Relaxed structures: amorphous SiO2/HfO2 with an oxide layer of 75% Ga and 25% Ho

Each slab has the added oxide between SiO2 below and HfO2 above. Learned potentials melted, quenched and relaxed it. DFT then relaxed only its middle, for up to 12 steps.

A slab (Ga6Hf24Ho2O108Si24), relaxed in r2SCAN:
164
Lattice="10.5 0 0 0 10.5 0 0 0 29" pbc="T T F"
O 7.549 8.555 5.328
O 9.002 6.321 5.509
O 10.416 8.448 5.465
O 5.518 10.246 5.672
O 6.22 2.295 5.86
Si 8.935 7.883 5.869
O 3.552 1.296 5.969
O 8.865 1.651 6.053
O 2.024 6.709 6.122
O 2.268 9.375 6.081
O 0.997 1.225 6.198
Si 5.123 1.172 6.35
O 8.237 4.099 6.319
O 0.493 4.634 6.268
Si 1.264 8.144 6.368
Si 6.49 9.203 6.407
Si 9.44 5.14 6.537
Si 2.34 0.419 6.604
Si 7.66 2.62 6.572
Si 10.136 1.412 7.023
Si 1.809 5.321 6.988
O 3.163 4.462 7.29
O 5.609 8.139 7.262
O 8.773 8.165 7.478
O 7.305 10.165 7.455
O 9.89 0.076 7.901
O 0.75 8.021 7.918
O 5.156 1.197 7.988
O 9.471 5.821 8.015
O 10.246 2.674 8.051
O 2.434 0.303 8.213
O 7.465 2.416 8.176
Si 8.641 9.618 8.18
O 1.423 5.681 8.541
O 5.323 3.706 8.688
Si 4.047 4.688 8.682
O 4.529 6.225 8.694
Si 0.167 6.698 8.714
Si 5.025 7.752 8.738
Si 6.013 2.256 8.885
O 3.753 8.69 9.155
Si 2.726 9.876 9.581
Si 10.234 2.862 9.669
O 8.418 9.182 9.726
O 9.429 4.207 10.043
O 5.994 8.09 9.992
O 3.295 4.487 10.07
O 1.251 2.908 10.21
O 7.835 6.439 10.248
O 10.287 6.796 10.241
O 9.512 1.592 10.35
O 1.396 9.26 10.332
O 6.181 1.963 10.447
Si 7.562 8.032 10.48
Si 9.195 5.649 10.703
O 3.492 0.165 10.844
Si 2.235 3.847 11.085
Si 9.412 1.099 11.898
Si 6.737 2.396 11.928
O 1.419 4.933 11.92
Si 0.799 9.111 11.896
O 7.435 8.353 12.048
O 10.019 10.109 12.016
O 3.121 2.937 12.075
O 7.203 3.922 12.085
O 7.83 1.236 12.293
O 9.209 5.56 12.291
Si 3.453 10.29 12.439
Ga 5.736 7.919 12.452
O 0.447 7.718 12.582
O 2.064 9.61 12.794
O 10.193 2.084 12.896
O 4.761 9.37 12.894
O 5.544 2.235 12.994
Ga 7.433 5.437 13.081
O 5.665 6.337 13.247
Si 3.997 2.497 13.325
Hf 0.6 5.882 13.413
O 3.557 0.934 13.614
O 2.295 6.133 14.451
O 8.271 6.214 14.463
O 3.784 3.542 14.553
O 0.006 4.487 14.733
Hf 9.982 2.633 14.766
Ho 5.191 9.882 15.252
Hf 3.938 6.372 15.425
O 3.984 8.255 15.482
O 0.877 1.668 15.633
O 8.177 2.096 15.574
Ga 7.306 6.814 15.795
O 5.173 1.486 15.898
O 5.856 5.566 16.052
O 6.823 8.587 16.071
Ga 4.084 2.937 16.209
Hf 6.917 1.843 17.002
O 3.136 6.196 17.31
O 2.693 3.379 17.39
O 8.134 6.32 17.413
O 5.261 3.381 17.632
O 5.293 10.104 17.63
Ho 1.076 1.663 17.681
O 0.043 3.597 17.741
O 0.413 6.903 17.819
O 0.244 10.093 17.842
O 7.728 3.368 18
Hf 1.436 5.104 17.971
Ga 6.461 8.678 17.968
O 7.879 0.575 18.133
Hf 6.525 5.1 18.067
O 5.637 6.998 18.153
Ga 1.105 8.541 18.303
O 2.818 8.639 18.87
O 2.817 1.377 18.993
O 8.006 8.566 18.994
Hf 9.142 6.816 19.136
Hf 3.976 6.861 19.209
Hf 9.247 10.252 19.235
Hf 3.912 3.236 19.25
Hf 9.232 3.571 19.285
Hf 4.159 10.384 19.278
O 2.666 5.003 19.507
O 10.136 1.65 19.638
O 7.951 5.23 19.631
O 5.181 4.998 19.68
O 0.007 5.165 19.696
O 5.212 1.625 19.776
O 10.426 8.507 19.804
O 5.15 8.637 19.845
O 3.999 3.351 21.398
O 9.251 3.355 21.388
O 4 6.848 21.397
O 9.252 6.847 21.387
O 4.004 10.348 21.395
O 9.255 10.347 21.387
O 1.279 3.343 21.589
O 6.526 3.347 21.592
O 1.279 6.843 21.591
O 6.528 6.846 21.593
O 1.281 10.344 21.586
O 6.529 10.346 21.588
Hf 0.169 1.592 21.871
Hf 5.416 1.595 21.881
Hf 0.166 5.093 21.874
Hf 5.414 5.097 21.883
Hf 0.169 8.592 21.872
Hf 5.417 8.597 21.881
Hf 2.75 3.342 22.982
Hf 8.004 3.346 22.975
Hf 2.751 6.842 22.982
Hf 8.005 6.844 22.976
Hf 2.751 10.342 22.979
Hf 8.005 10.345 22.973
O 9.299 1.598 23.341
O 9.297 5.098 23.348
O 9.299 8.595 23.343
O 1.605 1.591 23.403
O 4.047 1.596 23.353
O 6.859 1.595 23.402
O 1.604 5.091 23.404
O 4.045 5.097 23.356
O 6.857 5.096 23.406
O 1.605 8.594 23.403
O 4.047 8.595 23.352
O 6.859 8.597 23.404

A slab (Ga6Hf24Ho2O108Si24), relaxed in r2SCAN:
164
Lattice="10.5 0 0 0 10.5 0 0 0 29" pbc="T T F"
O 5.884 4.93 5.41
O 6.747 2.186 5.496
O 7.482 9.965 5.562
O 4.007 6.961 5.694
O 6.456 7.503 5.707
O 4.28 2.982 5.859
O 2.08 8.963 5.902
O 2.395 1.121 5.978
O 1.597 6.34 6.031
Si 5.82 3.424 6.065
O 1.711 3.65 6.062
Si 5.43 6.338 6.137
Si 7.099 0.85 6.362
Si 2.645 7.499 6.383
O 8.898 7.745 6.42
Si 7.484 8.54 6.374
Si 2.865 2.581 6.499
O 9.919 5.189 6.481
Si 1.023 4.974 6.673
Si 1.762 10.338 6.732
O 0.201 0.15 7.062
O 5.765 0.5 7.262
Si 9.241 6.435 7.31
O 8.332 1.097 7.382
O 6.34 3.605 7.606
O 5.428 6.012 7.752
O 7.07 8.876 7.922
O 7.943 5.783 8.002
O 2.886 7.628 7.988
O 3.097 2.569 8.098
Si 9.657 0.679 8.192
O 2.472 10.2 8.176
O 1.308 4.886 8.275
Si 6.574 5.019 8.389
O 10.321 6.966 8.432
Si 6.027 9.979 8.512
Si 3.154 8.936 8.91
O 10.076 2.051 8.987
O 4.735 9.194 9.04
Si 0.546 5.832 9.343
O 9.438 9.986 9.258
Si 3.262 2.949 9.63
O 6.676 0.147 9.823
O 3.694 4.495 9.95
O 6.515 4.837 9.97
O 9.844 5.11 10.147
O 4.361 1.927 10.281
O 1.847 2.688 10.312
O 1.661 6.186 10.423
O 2.442 8.847 10.369
Si 0.386 2.078 10.456
Si 9.765 9.994 10.853
O 0.476 0.563 11.039
Si 3.047 5.543 11.029
O 3.846 6.943 11.341
O 9.984 8.503 11.349
Si 6.982 10.305 11.363
Si 6.641 4.57 11.546
O 8.507 0.218 11.63
O 10.245 3.013 11.618
Si 9.69 4.526 11.645
Si 4.919 1.954 11.792
Si 2.843 8.172 11.798
O 5.873 3.22 11.975
O 8.153 4.361 12.011
O 6.723 8.848 12.005
O 5.839 0.654 12.229
O 2.809 4.811 12.411
O 6.098 5.79 12.433
O 3.681 9.282 12.637
O 10.351 5.556 12.739
O 3.662 1.988 12.797
Ga 10.356 7.519 12.788
O 1.73 7.577 12.863
Hf 5.397 9.023 13.455
Ho 1.644 5.304 14.093
Ga 5.528 5.615 14.081
Si 3.398 2.73 14.197
O 9.449 7.92 14.293
O 4.454 4.04 14.379
O 4.821 7.32 14.361
O 1.948 3.264 14.585
O 5.737 9.8 15.265
O 4.013 1.84 15.398
O 6.091 5.405 15.82
Ga 9.704 7.31 15.94
O 3.169 5.836 15.958
O 0.48 5.968 16.013
Ga 3.96 7.53 16.037
Ga 4.272 0.204 16.077
O 3.129 9.176 16.085
Ga 4.401 4.349 16.213
O 8.107 7.284 17.08
O 2.944 3.811 17.438
O 0.001 8.244 17.352
O 8.104 0.635 17.539
O 5.252 7.494 17.452
O 2.924 0.627 17.588
O 5.496 0.648 17.554
O 5.497 3.782 17.618
O 8.029 3.969 17.604
Hf 1.686 5.538 17.629
Ho 6.858 9.287 17.576
O 0.421 0.576 17.651
O 0.404 3.838 17.703
Hf 6.9 5.696 17.729
Hf 1.725 9.363 17.825
O 2.494 7.448 17.854
Hf 1.637 2.213 18.048
Hf 7.004 2.23 18.038
Hf 9.504 0.46 19.096
Hf 9.504 4.073 19.122
Hf 9.562 7.586 19.089
Hf 4.295 0.481 19.208
Hf 4.242 3.935 19.231
O 8.41 5.856 19.218
Hf 4.131 7.471 19.189
O 8.386 9.191 19.197
O 3.166 5.608 19.287
O 8.432 2.27 19.449
O 0.443 5.845 19.379
O 3.123 9.304 19.35
O 3.117 2.253 19.499
O 5.713 5.745 19.472
O 5.638 9.261 19.52
O 5.722 2.217 19.636
O 0.456 9.256 19.6
O 0.433 2.22 19.65
O 9.816 0.516 21.249
O 4.566 7.503 21.246
O 9.815 7.502 21.248
O 4.567 0.513 21.251
O 4.563 4.003 21.253
O 9.812 4.003 21.259
O 1.841 0.506 21.439
O 7.091 0.509 21.447
O 1.837 7.5 21.437
O 7.088 7.507 21.444
O 1.837 4.002 21.453
O 7.088 4.006 21.456
Hf 0.721 2.253 21.739
Hf 5.973 2.257 21.741
Hf 0.72 5.75 21.738
Hf 5.973 5.755 21.735
Hf 0.725 9.254 21.726
Hf 5.975 9.257 21.734
Hf 3.307 0.503 22.83
Hf 8.56 0.507 22.833
Hf 3.308 4.001 22.835
Hf 8.556 4.005 22.842
Hf 3.305 7.5 22.825
Hf 8.557 7.506 22.831
O 4.597 2.255 23.21
O 9.849 2.253 23.212
O 4.596 5.754 23.202
O 9.847 5.758 23.209
O 4.596 9.254 23.198
O 9.848 9.257 23.193
O 2.157 2.249 23.265
O 7.409 2.256 23.269
O 2.158 5.756 23.261
O 7.407 5.761 23.264
O 2.158 9.251 23.251
O 7.409 9.256 23.262

A slab (Ga6Hf24Ho2O108Si24), relaxed in r2SCAN:
164
Lattice="10.5 0 0 0 10.5 0 0 0 29" pbc="T T F"
O 0.84 8.941 5.363
O 9.098 7.178 5.606
O 3.725 9.862 5.627
O 5.346 7.885 5.683
O 6.382 10.398 5.817
O 1.665 0.791 5.93
O 8.989 4.465 5.868
O 8.192 1.866 6.023
O 2.261 3.598 6.095
O 4.191 5.452 6.059
O 6.791 5.821 6.083
Si 9.937 8.491 6.142
Si 2.143 9.735 6.068
O 8.937 9.77 6.232
Si 5.168 9.394 6.25
Si 8.383 5.905 6.353
Si 7.77 0.373 6.531
Si 5.375 6.476 6.481
Si 1.586 2.216 6.692
Si 9.028 3.075 6.72
O 0.037 2.566 6.898
Si 2.922 4.879 6.886
O 1.899 6.135 7.125
O 2.336 8.826 7.429
O 10.449 7.977 7.597
Si 1.474 7.513 7.905
O 5.347 9.317 7.879
O 8.534 5.994 7.978
O 7.542 0.557 8.127
O 2.355 1.893 8.079
O 5.153 6.781 8.078
O 8.458 3.424 8.218
O 3.437 4.273 8.317
Si 5.214 8.133 8.993
Si 2.932 2.97 9.132
Si 8.52 4.809 9.088
O 1.808 7.083 9.455
Si 7.859 0.516 9.695
O 4.184 2.295 9.94
O 7.056 5.099 9.935
O 3.9 8.47 9.863
O 9.149 1.459 10.07
O 6.344 7.672 10.058
O 1.864 3.473 10.234
O 9.641 4.755 10.222
O 8.388 9.564 10.229
O 6.522 1.051 10.417
O 4.315 5.975 10.364
Si 3.139 7.138 10.4
Si 5.974 6.162 10.592
Si 5.21 1.745 11.1
Si 9.584 1.562 11.628
O 0.122 8.799 11.681
Si 9.056 9.271 11.704
O 0.673 1.793 11.829
Si 1.518 3.182 11.781
Si 9.501 4.397 11.806
O 4.493 0.608 12
O 5.779 3.021 11.981
O 2.729 7.276 11.965
O 8.865 2.933 12.147
O 5.967 6.164 12.233
O 0.539 4.398 12.312
O 9.068 0.267 12.429
O 8.395 5.304 12.506
O 8.083 8.272 12.473
O 2.771 3.141 12.759
Ga 1.153 7.831 12.796
Hf 6.491 4.39 13.174
Ga 8.414 6.905 13.548
Ga 4.473 0.091 13.723
O 10.276 6.905 13.718
Ho 4.377 7.063 13.893
O 4.752 4.843 14.137
O 5.497 9.051 14.123
O 2.189 7.452 14.405
O 4.734 1.807 14.5
Hf 3.364 3.372 14.584
O 7.395 5.927 14.736
O 2.967 10.15 14.696
O 7.292 3.275 14.771
O 2.072 4.749 15.32
Hf 0.83 6.295 15.332
O 7.906 8.711 15.289
O 1.923 2.141 15.517
O 9.874 4.757 15.512
O 10.472 10.011 15.468
Si 6.245 8.901 15.73
Hf 6.238 1.937 15.841
O 5.202 7.538 15.945
O 6.161 0.028 16.031
Hf 1.815 0.259 16.071
Si 9.31 9.045 16.055
Hf 8 4.664 16.188
O 9.981 7.561 16.384
O 4.977 3.389 16.529
Ho 0.692 3.634 16.848
O 7.526 2.496 17.329
O 6.844 5.764 17.521
O 1.212 5.972 17.549
O 6.536 8.648 17.535
O 8.957 9.682 17.532
O 2.698 3.647 17.74
O 0.72 1.625 17.767
Ga 5.45 7.083 17.825
O 3.04 0.223 17.924
O 1.003 9.119 17.932
Si 4.33 3.688 17.955
O 9.155 4.608 18.042
Ga 0.121 7.408 18.2
Ga 10.385 0.155 18.502
O 4.428 5.2 18.55
O 3.773 7.604 18.603
O 4.418 2.477 19.021
Hf 2.494 5.608 19.143
O 9.062 7.412 19.145
Hf 7.67 9.084 19.126
Hf 2.424 2.005 19.172
Hf 7.895 5.602 19.225
Hf 2.628 9.117 19.157
Hf 7.485 1.929 19.261
O 8.962 0.563 19.53
O 6.442 0.278 19.658
O 6.883 3.838 19.75
O 1.42 7.331 19.728
O 6.551 7.313 19.7
O 1.374 0.312 19.834
O 1.476 3.861 19.755
O 2.557 2.082 21.371
O 7.805 2.093 21.363
O 2.559 5.588 21.37
O 7.809 5.579 21.362
O 2.555 9.084 21.37
O 7.803 9.081 21.362
O 0.031 2.086 21.557
O 5.279 2.086 21.557
O 0.034 5.587 21.562
O 5.282 5.585 21.555
O 0.029 9.086 21.557
O 5.278 9.086 21.558
Hf 6.395 0.336 21.846
Hf 6.402 3.836 21.848
Hf 6.397 7.336 21.845
Hf 1.148 0.336 21.853
Hf 1.151 3.836 21.853
Hf 1.15 7.337 21.855
Hf 9.063 2.085 22.947
Hf 9.063 5.583 22.949
Hf 9.062 9.084 22.946
Hf 3.816 2.084 22.953
Hf 3.819 5.584 22.951
Hf 3.813 9.084 22.954
O 2.522 0.334 23.325
O 7.772 0.337 23.311
O 2.527 3.837 23.323
O 7.775 3.837 23.324
O 2.525 7.337 23.326
O 7.773 7.333 23.315
O 4.965 0.335 23.378
O 10.212 0.335 23.375
O 4.969 3.835 23.376
O 10.216 3.834 23.377
O 4.967 7.334 23.374
O 10.214 7.337 23.378

A slab (Ga6Hf24Ho2O108Si24), relaxed in r2SCAN:
164
Lattice="10.5 0 0 0 10.5 0 0 0 29" pbc="T T F"
O 9.739 0.756 5.299
O 1.187 9.284 5.428
O 9.006 8.667 5.626
O 8.738 3.546 5.725
O 8.251 6.157 5.71
Si 10.173 9.781 5.885
O 3.973 8.956 6.028
O 6.047 0.08 6.144
O 2.245 6.961 6.085
Si 9.345 2.083 6.209
O 5.645 2.652 6.235
O 3.972 4.904 6.234
O 6.487 8.022 6.297
Si 2.411 8.58 6.3
Si 8.047 7.609 6.423
Si 8.325 4.835 6.647
Si 5.438 9.182 6.703
O 3.032 2.526 6.753
Si 6.451 1.424 6.947
O 0.265 2.458 6.875
Si 4.377 3.445 6.867
Si 2.793 5.747 7.014
O 8.058 1.578 7.069
Si 1.647 2.975 7.508
O 1.712 4.614 7.485
O 6.914 4.845 7.494
O 10.213 9.863 7.506
O 9.506 5.06 7.76
O 2.159 9.079 7.836
O 8.411 7.379 8.032
O 3.34 6.514 8.326
O 5.422 9.258 8.346
O 4.755 3.789 8.427
O 0.404 7.352 8.429
Si 0.667 8.96 8.45
O 5.941 1.275 8.48
Si 9.608 6.411 8.658
O 1.731 2.239 8.937
Si 6.05 4.673 8.875
Si 6.149 10.407 9.313
O 5.414 5.921 9.718
O 7.753 10.267 9.715
O 7.06 3.795 9.774
Si 3.812 6.287 9.84
O 9.828 1.593 9.87
O 0.545 9.412 9.934
O 9.276 6.179 10.233
Si 0.837 2.07 10.271
O 2.959 5.106 10.531
O 5.427 0.193 10.723
Si 8.722 0.681 10.673
O 3.476 7.62 10.7
O 0.91 3.49 11.053
O 1.425 0.922 11.276
Si 7.332 3.311 11.286
O 7.805 1.765 11.442
Si 0.665 9.993 11.405
Si 2.267 4.165 11.634
Si 8.706 5.921 11.776
O 9.591 10.296 11.775
O 8.415 4.3 11.914
O 3.317 2.963 11.962
O 5.912 3.347 12.024
Si 3.051 8.261 12.13
O 7.377 6.718 12.216
O 1.549 8.929 12.236
Si 5.333 10.439 12.302
O 4.087 9.455 12.402
Si 4.66 2.816 12.846
O 9.892 6.149 12.854
O 1.948 4.933 13.024
O 6.659 9.866 13.024
O 4.84 1.218 13.232
O 3.316 7.264 13.346
Ho 6.2 7.427 13.853
O 4.589 3.679 14.177
Ga 3.142 4.677 14.472
Hf 0.224 5.554 14.526
Ga 7.571 10.202 14.652
O 7.745 8.425 14.942
O 4.694 8.887 14.961
O 8.668 3.269 15.189
O 1.107 7.11 15.174
O 9.245 0.314 15.281
Hf 2.988 7.818 15.348
O 1.605 4.214 15.389
O 3.952 6.004 15.432
Hf 4.175 0.276 15.506
O 6.526 5.945 15.499
O 2.187 9.767 15.458
O 6.297 0.649 15.729
O 3.097 1.89 15.659
Ga 7.762 4.633 15.947
O 9.248 5.785 15.873
Ga 0.507 10.251 16.048
Ga 9.271 1.968 16.254
O 0.523 1.498 16.707
Ho 8.6 7.654 16.719
Hf 2.007 2.937 16.91
Hf 5.137 5.851 17.118
O 3.79 7.609 17.319
O 10.447 9.024 17.31
O 3.741 4.234 17.39
Ga 6.804 0.621 17.52
O 6.759 4.263 17.529
O 4.162 10.393 17.452
O 0.435 4.072 17.719
O 8.197 1.857 17.79
O 7.445 9.462 17.767
O 6.76 6.974 18.045
O 2.966 2.123 18.729
O 9.552 6.89 18.75
O 5.863 1.383 18.958
Hf 7.281 3.158 19.144
Hf 3.999 0.512 19.224
Hf 0.129 5.168 19.217
O 4.409 5.978 19.174
O 1.575 6.915 19.23
Hf 0.207 8.487 19.226
Hf 3.42 7.674 19.269
Hf 3.723 4.001 19.353
Hf 7.099 8.36 19.358
O 2.219 9.47 19.703
O 8.904 4.176 19.822
O 5.251 9.155 19.794
O 8.941 9.213 19.919
O 5.604 3.881 19.955
O 1.893 4.392 19.959
O 0.193 2.748 21.51
O 3.718 2.749 21.513
O 7.206 2.746 21.516
O 0.208 7.999 21.508
O 3.728 8.001 21.506
O 7.217 7.998 21.511
O 0.208 0.027 21.701
O 3.713 0.028 21.699
O 7.211 0.028 21.708
O 0.21 5.274 21.708
O 3.715 5.276 21.709
O 7.211 5.277 21.714
Hf 1.96 4.168 21.993
Hf 5.463 4.163 22.002
Hf 8.957 4.162 21.999
Hf 1.962 9.417 21.986
Hf 5.464 9.413 21.99
Hf 8.959 9.413 21.992
Hf 0.205 1.5 23.093
Hf 3.71 1.499 23.094
Hf 7.208 1.5 23.101
Hf 0.214 6.752 23.094
Hf 3.718 6.754 23.094
Hf 7.216 6.753 23.101
O 1.958 0.359 23.511
O 5.455 0.353 23.517
O 8.96 0.353 23.519
O 1.952 2.798 23.46
O 5.457 2.796 23.479
O 8.951 2.797 23.477
O 1.964 5.612 23.517
O 5.463 5.608 23.525
O 8.967 5.606 23.523
O 5.468 8.05 23.469
O 8.964 8.049 23.471
O 1.969 8.052 23.457

A slab (Ga6Hf24Ho2O108Si24), relaxed in r2SCAN:
164
Lattice="10.5 0 0 0 10.5 0 0 0 29" pbc="T T F"
O 8.508 2.124 5.522
O 8 7.351 5.532
O 0.157 7.94 5.489
O 2.84 7.321 5.572
O 0.565 1.267 5.676
O 5.411 6.386 5.737
O 2.162 9.77 5.686
O 5.884 2.443 5.761
O 3.276 1.653 5.893
O 7.429 4.682 5.89
O 9.048 9.944 5.887
Si 1.643 8.293 6.069
Si 9.2 8.319 6.139
Si 9.534 1 6.155
Si 7.337 3.072 6.195
Si 6.974 6.236 6.208
Si 1.981 0.748 6.301
Si 3.934 6.487 6.431
Si 4.66 1.943 6.711
O 3.195 5.057 6.656
O 4.979 0.571 7.527
O 9.196 7.953 7.741
O 1.437 8.235 7.666
O 9.583 1.3 7.758
O 7.467 2.858 7.803
O 4.41 3.12 7.8
O 7.012 6.582 7.81
O 1.915 0.639 7.947
Si 3.121 4.091 7.944
O 4.149 7.168 7.873
O 1.792 3.168 8.076
O 7.395 0.229 8.373
Si 8.22 1.629 8.561
Si 5.835 0.018 8.78
Si 8.152 7.243 8.77
Si 1.863 1.843 9.039
O 5.434 9.028 9.13
O 3.458 4.937 9.246
Si 4.219 7.985 9.257
Si 1.456 8.398 9.251
O 8.866 5.999 9.613
O 2.952 8.936 9.581
O 0.331 9.394 9.824
O 5.673 1.061 10.028
O 7.61 8.134 9.979
O 0.67 1.787 10.138
O 8.487 1.85 10.079
O 3.14 2.081 10.063
O 1.306 7.001 10.069
O 4.34 6.93 10.481
Si 4.293 5.3 10.556
O 5.857 4.928 10.865
Si 8.957 5.446 11.124
O 8.351 3.985 11.313
Si 10.347 9.523 11.377
O 8.873 10.103 11.51
Si 5.784 1.031 11.621
Si 8.451 2.415 11.551
Si 3.306 2.702 11.574
O 3.556 4.305 11.643
Ga 7.478 8.961 11.565
O 10.466 5.507 11.677
Si 0.951 6.81 11.665
Si 0.702 1.616 11.774
O 5.869 9.948 11.988
O 0.873 0.048 12.113
O 10.446 8.054 12.068
O 7.845 6.166 12.193
O 7.08 1.848 12.251
O 4.551 1.877 12.273
O 9.799 2.146 12.379
O 1.95 2.42 12.398
Si 6.324 5.387 12.372
O 2.247 6.779 12.57
O 5.391 6.553 12.933
O 7.447 8.544 13.382
O 6.354 4.258 13.506
Ga 3.725 7.087 13.571
Ga 5.795 9.392 13.917
Ga 8.321 7.059 13.998
O 9.87 6.26 14.359
O 4.259 8.622 14.362
O 6.143 0.49 14.591
Hf 6.138 2.425 14.578
O 3.658 5.85 14.935
O 7.426 6.706 15.537
O 4.653 3.168 15.605
Ho 5.711 5.325 15.649
O 7.497 3.171 15.696
O 0.808 4.423 16.034
Ga 2.322 5.429 16.029
Ga 9.747 5.465 15.97
O 2.261 6.942 17.234
O 5.507 6.809 17.321
O 9.707 6.848 17.272
O 9.451 1.799 17.442
O 9.197 4.371 17.42
Ho 7.615 8.118 17.43
O 5.969 1.696 17.474
O 2.371 1.923 17.45
O 2.977 4.504 17.468
O 5.752 9.403 17.456
O 9.531 9.423 17.48
O 5.966 4.279 17.597
O 2.375 9.462 17.563
Hf 0.603 2.893 17.719
Hf 4.256 2.863 17.709
Hf 7.655 2.892 17.762
Hf 4.104 8.259 17.832
Hf 0.664 8.238 17.912
Hf 5.961 0.267 18.988
Hf 9.381 0.299 18.993
Hf 2.402 0.415 19.021
O 7.631 6.671 19.02
Hf 2.436 5.61 19.096
Hf 5.832 5.624 19.067
Hf 9.358 5.617 19.058
O 4.171 1.418 19.193
O 7.692 1.436 19.24
O 0.647 1.459 19.241
O 0.697 4.187 19.303
O 0.679 6.754 19.333
O 4.048 6.802 19.316
O 7.656 9.434 19.417
O 4.202 4.17 19.517
O 7.729 4.17 19.495
O 0.663 9.449 19.52
O 4.158 9.421 19.489
O 2.424 0.067 21.146
O 5.921 0.075 21.143
O 9.418 0.071 21.143
O 2.423 5.319 21.147
O 5.92 5.326 21.145
O 9.422 5.32 21.142
O 2.421 2.79 21.339
O 5.92 2.798 21.337
O 9.422 2.793 21.339
O 2.421 8.04 21.34
O 5.921 8.048 21.344
O 9.421 8.043 21.334
Hf 0.672 3.907 21.628
Hf 4.17 3.91 21.628
Hf 7.672 3.911 21.626
Hf 0.672 9.156 21.626
Hf 4.17 9.159 21.63
Hf 7.672 9.161 21.627
Hf 2.421 1.321 22.73
Hf 5.92 1.325 22.727
Hf 9.42 1.322 22.729
Hf 2.42 6.571 22.732
Hf 5.92 6.574 22.732
Hf 9.421 6.573 22.726
O 0.669 0.027 23.097
O 4.172 0.028 23.104
O 7.671 0.029 23.102
O 0.671 5.277 23.1
O 4.172 5.278 23.103
O 7.671 5.279 23.1
O 0.671 2.468 23.158
O 4.17 2.47 23.154
O 7.67 2.472 23.152
O 0.668 7.719 23.155
O 4.169 7.72 23.159
O 7.674 7.721 23.154

A slab (Ga6Hf24Ho2O108Si24), relaxed in r2SCAN:
164
Lattice="10.5 0 0 0 10.5 0 0 0 29" pbc="T T F"
O 2.934 7.616 5.189
O 2.021 5.082 5.342
O 2.283 10.496 5.557
O 10.009 3.853 5.708
O 4.697 5.555 5.747
Si 3.159 6.142 5.873
O 1.854 2.555 5.962
O 7.084 4.106 5.963
Si 1.091 3.98 6.141
Si 2.674 8.983 6.071
O 6.705 0.15 6.321
Si 2.622 1.268 6.541
O 4.266 1.364 6.528
O 9.384 10.019 6.518
Si 8.585 3.684 6.554
Si 6.032 5.204 6.637
O 4.204 9.258 6.648
Si 5.177 0.056 6.928
O 8.49 2.088 6.898
O 6.965 6.523 6.89
O 1.292 8.655 6.902
Si 8.154 0.487 7.049
O 9.471 7.399 7.121
Si 10.236 8.835 7.313
O 2.877 6.383 7.46
O 1.141 4.42 7.707
O 8.774 4.814 7.734
Si 8.352 6.4 7.753
O 2.164 1.002 8.1
O 5.543 4.683 8.111
Si 2.068 5.465 8.523
O 5.476 10.496 8.491
O 8.065 0.122 8.627
O 10.206 9.215 8.894
O 8.006 6.846 9.259
Si 4.756 4.455 9.469
O 3.209 4.879 9.512
O 1.109 6.372 9.452
O 4.836 2.881 9.72
Si 9.116 10.072 9.699
Si 4.812 10.036 9.883
O 3.285 9.452 9.957
O 9.782 0.708 10.611
O 5.521 5.204 10.735
Si 8.412 7.448 10.663
O 8.379 9.045 10.734
O 5.583 8.835 10.769
O 4.793 0.677 11.035
Si 0.903 6.709 11.001
Si 5.131 2.233 11.142
O 1.091 2.606 11.059
O 9.793 6.823 11.222
Si 2.495 9.386 11.341
O 1.58 8.099 11.414
O 6.698 2.361 11.463
Si 0.464 1.231 11.555
O 1.639 0.142 11.838
O 7.419 6.78 11.775
O 1.372 5.594 12.039
Si 6.087 5.864 12.07
O 4.113 2.941 12.218
Ga 0.739 3.933 12.185
Si 5.301 8.601 12.35
Ga 7.812 3.312 12.417
O 9.391 4.19 12.362
O 3.672 9.149 12.64
O 5.089 6.993 12.689
O 10.228 1.562 13.01
O 6.746 4.78 13.136
O 6.35 9.239 13.387
Ho 8.976 6.098 13.497
O 9.411 8.135 13.513
Si 3.391 2.981 13.646
O 1.798 3.442 13.739
O 7.889 2.379 14.035
O 3.574 1.488 14.291
Si 9.322 1.646 14.341
Ga 2.96 8.831 14.409
O 1.824 7.492 14.494
Hf 8.054 8.979 14.504
O 4.241 3.951 14.608
O 9.253 0.146 14.947
O 7.436 7.01 14.87
O 10.311 5.277 15.107
O 1.904 10.3 15.177
Ho 6.408 3.595 15.462
Ga 0.878 3.69 15.545
O 9.95 2.442 15.604
Si 2.832 1.107 15.682
O 4.262 8.547 15.681
Hf 0.863 6.797 15.993
O 5.361 5.564 16.179
Hf 5.921 7.437 16.192
O 10.09 8.516 16.205
O 1.989 2.307 16.291
Ga 3.792 4.583 16.336
Ga 0.314 10.204 16.277
O 2.023 4.984 16.438
O 6.92 1.662 16.54
O 7.355 9.007 16.527
O 3.938 0.503 16.72
O 7.819 3.991 17.036
O 4.76 3.222 17.161
O 2.089 7.549 17.481
O 9.589 0.245 17.684
Hf 8.594 2.07 17.718
O 10.109 6.683 17.823
Hf 3.451 9.134 17.763
O 1.624 10.256 17.794
Hf 5.387 1.487 17.852
O 10.154 3.645 17.883
Hf 8.824 8.567 17.936
O 4.895 7.63 17.963
O 7.488 6.896 18.083
Hf 8.76 5.206 18.275
O 4.988 10.112 18.883
O 7.187 1.433 19.058
Hf 1.191 7.125 19.279
O 10.45 8.773 19.301
Hf 1.019 3.741 19.36
Hf 0.558 0.286 19.479
O 2.313 5.292 19.468
Hf 6.104 7.666 19.511
O 7.555 9.168 19.57
O 1.97 1.93 19.663
O 9.762 1.906 19.736
O 2.879 8.489 19.696
O 4.878 2.07 19.848
O 7.638 4.58 19.83
O 10.157 5.31 19.935
Hf 5.985 0.366 20.584
O 5.083 5.935 20.56
Hf 5.944 3.862 20.735
O 7.457 7.075 21.005
O 5.406 8.623 21.201
O 1.879 10.431 21.2
O 1.514 3.787 21.325
O 1.733 7.047 21.339
O 9.889 10.406 21.323
Hf 3.09 1.795 21.462
Hf 8.696 1.652 21.614
O 6.798 2.326 21.587
O 4.138 3.613 21.614
Hf 3.033 5.407 21.639
Hf 8.729 5.475 21.579
O 9.775 7.265 21.577
Hf 3.321 8.831 21.648
O 9.384 3.571 21.818
O 4.317 0.255 21.886
O 7.389 0.068 21.982
Hf 8.392 8.774 21.984
O 6.82 4.987 22.359
Hf 5.946 6.851 22.438
O 3.951 6.998 22.7
Hf 0.697 0.004 22.912
Hf 0.521 3.619 23.019
Hf 0.636 7.157 23.038
O 1.909 1.836 23.124
O 9.905 1.654 23.306
O 1.902 5.262 23.347
O 1.99 8.883 23.278
O 9.925 5.445 23.359
O 7.222 7.978 23.389
O 9.963 8.915 23.463
